Relaxed surfaces of Cs3Ho2Cl9 (R-3c)

Miller indices refer to the conventional cell with roughly a = 13.0 Å, c = 18.2 Å. A slab's termination, or an adsorbate's site, needn't be the most stable one. Unless it was free, the lattice is the bulk crystal's, which may come from another functional.

A (01-12) slab (36 Cl, 12 Cs and 8 Ho atoms), relaxed in r2SCAN+rVV10:
56
Lattice="9.5697 0 0 0 12.8844 0 0 0 30.5442" pbc="T T F"
Cl 2.268 7.821 8.254
Cl 7.053 11.506 8.254
Cl 8.67 2.248 9.469
Cl 3.885 4.194 9.469
Cs 8.62 8.622 9.557
Cs 3.835 10.705 9.557
Ho 7.828 0.012 10.222
Ho 3.043 6.43 10.222
Cl 5.318 7.577 10.529
Cl 0.534 11.749 10.529
Cl 5.324 0.935 10.663
Cl 0.539 5.507 10.663
Cs 1.9 2.155 11.756
Cs 6.685 4.288 11.756
Cl 1.968 8.447 11.794
Cl 6.753 10.879 11.794
Cl 8.06 0.981 12.789
Cl 3.275 5.461 12.789
Cl 8.137 7.638 12.906
Cl 3.352 11.689 12.906
Ho 0.79 6.45 13.202
Ho 5.574 12.876 13.202
Cl 4.803 2.259 14.027
Cl 0.018 4.183 14.027
Cs 4.874 8.603 14.131
Cs 0.09 10.723 14.131
Cl 1.365 1.064 15.198
Cl 6.15 5.378 15.198
Cl 1.627 7.506 15.346
Cl 6.412 11.82 15.346
Cs 7.688 2.161 16.413
Cs 2.903 4.281 16.413
Cl 7.76 8.701 16.517
Cl 2.975 10.625 16.517
Ho 2.203 0.008 17.342
Ho 6.988 6.434 17.342
Cl 4.425 1.196 17.638
Cl 9.21 5.246 17.638
Cl 4.503 7.423 17.755
Cl 9.287 11.903 17.755
Cl 1.025 2.005 18.75
Cl 5.809 4.437 18.75
Cs 1.092 8.597 18.788
Cs 5.877 10.73 18.788
Cl 7.238 7.377 19.881
Cl 2.454 11.949 19.881
Cl 7.244 1.135 20.015
Cl 2.459 5.307 20.015
Ho 4.734 6.454 20.322
Ho 9.519 12.872 20.322
Cs 3.943 2.179 20.988
Cs 8.727 4.263 20.988
Cl 3.892 8.69 21.075
Cl 8.677 10.637 21.075
Cl 0.725 1.379 22.29
Cl 5.51 5.064 22.29

A (01-12) slab with CO added as an adsorbate (1 C, 36 Cl, 12 Cs, 8 Ho and 1 O atoms), relaxed in r2SCAN+rVV10 with the first 44 atoms held:
58
Lattice="9.5697 0 0 0 12.8844 0 0 0 30.5442" pbc="T T F"
Cl 2.268 7.821 7.004
Cl 7.053 11.506 7.004
Cl 8.67 2.248 8.219
Cl 3.885 4.194 8.219
Cs 8.62 8.622 8.307
Cs 3.835 10.705 8.307
Ho 7.828 0.012 8.972
Ho 3.043 6.43 8.972
Cl 5.318 7.577 9.279
Cl 0.534 11.749 9.279
Cl 5.324 0.935 9.413
Cl 0.539 5.507 9.413
Cs 1.9 2.155 10.506
Cs 6.685 4.288 10.506
Cl 1.968 8.447 10.544
Cl 6.753 10.879 10.544
Cl 8.06 0.981 11.539
Cl 3.275 5.461 11.539
Cl 8.137 7.638 11.656
Cl 3.352 11.689 11.656
Ho 0.79 6.45 11.952
Ho 5.574 12.876 11.952
Cl 4.803 2.259 12.777
Cl 0.018 4.183 12.777
Cs 4.874 8.603 12.881
Cs 0.09 10.723 12.881
Cl 1.365 1.064 13.948
Cl 6.15 5.378 13.948
Cl 1.627 7.506 14.096
Cl 6.412 11.82 14.096
Cs 7.688 2.161 15.163
Cs 2.903 4.281 15.163
Cl 7.76 8.701 15.267
Cl 2.975 10.625 15.267
Ho 2.203 0.008 16.092
Ho 6.988 6.434 16.092
Cl 4.425 1.196 16.388
Cl 9.21 5.246 16.388
Cl 4.503 7.423 16.505
Cl 9.287 11.903 16.505
Cl 1.025 2.005 17.5
Cl 5.809 4.437 17.5
Cs 1.092 8.597 17.538
Cs 5.877 10.73 17.538
Cl 7.242 7.376 18.631
Cl 2.447 11.937 18.623
Cl 7.244 1.134 18.762
Cl 2.455 5.319 18.772
Ho 4.735 6.455 19.073
Ho 9.516 12.871 19.067
Cs 8.729 4.259 19.737
Cs 3.957 2.166 19.754
Cl 3.904 8.698 19.832
Cl 8.681 10.637 19.834
Cl 0.728 1.357 21.048
Cl 5.515 5.072 21.043
C 3.569 12.178 21.805
O 3.066 11.318 22.326

A (01-12) slab with CO added as an adsorbate (1 C, 36 Cl, 12 Cs, 8 Ho and 1 O atoms), relaxed in r2SCAN+rVV10 with the first 44 atoms held:
58
Lattice="9.5697 0 0 0 12.8844 0 0 0 30.5442" pbc="T T F"
Cl 2.268 7.821 7.004
Cl 7.053 11.506 7.004
Cl 8.67 2.248 8.219
Cl 3.885 4.194 8.219
Cs 8.62 8.622 8.307
Cs 3.835 10.705 8.307
Ho 7.828 0.012 8.972
Ho 3.043 6.43 8.972
Cl 5.318 7.577 9.279
Cl 0.534 11.749 9.279
Cl 5.324 0.935 9.413
Cl 0.539 5.507 9.413
Cs 1.9 2.155 10.506
Cs 6.685 4.288 10.506
Cl 1.968 8.447 10.544
Cl 6.753 10.879 10.544
Cl 8.06 0.981 11.539
Cl 3.275 5.461 11.539
Cl 8.137 7.638 11.656
Cl 3.352 11.689 11.656
Ho 0.79 6.45 11.952
Ho 5.574 12.876 11.952
Cl 4.803 2.259 12.777
Cl 0.018 4.183 12.777
Cs 4.874 8.603 12.881
Cs 0.09 10.723 12.881
Cl 1.365 1.064 13.948
Cl 6.15 5.378 13.948
Cl 1.627 7.506 14.096
Cl 6.412 11.82 14.096
Cs 7.688 2.161 15.163
Cs 2.903 4.281 15.163
Cl 7.76 8.701 15.267
Cl 2.975 10.625 15.267
Ho 2.203 0.008 16.092
Ho 6.988 6.434 16.092
Cl 4.425 1.196 16.388
Cl 9.21 5.246 16.388
Cl 4.503 7.423 16.505
Cl 9.287 11.903 16.505
Cl 1.025 2.005 17.5
Cl 5.809 4.437 17.5
Cs 1.092 8.597 17.538
Cs 5.877 10.73 17.538
Cl 7.24 7.378 18.63
Cl 2.456 11.949 18.63
Cl 7.243 1.13 18.771
Cl 2.459 5.309 18.768
Ho 4.736 6.456 19.073
Ho 9.52 12.868 19.072
Cs 3.941 2.182 19.737
Cs 8.728 4.256 19.736
Cl 3.895 8.692 19.827
Cl 8.681 10.633 19.825
Cl 0.726 1.368 21.043
Cl 5.512 5.067 21.042
O 8.822 10.347 25.801
C 7.993 9.664 26.136
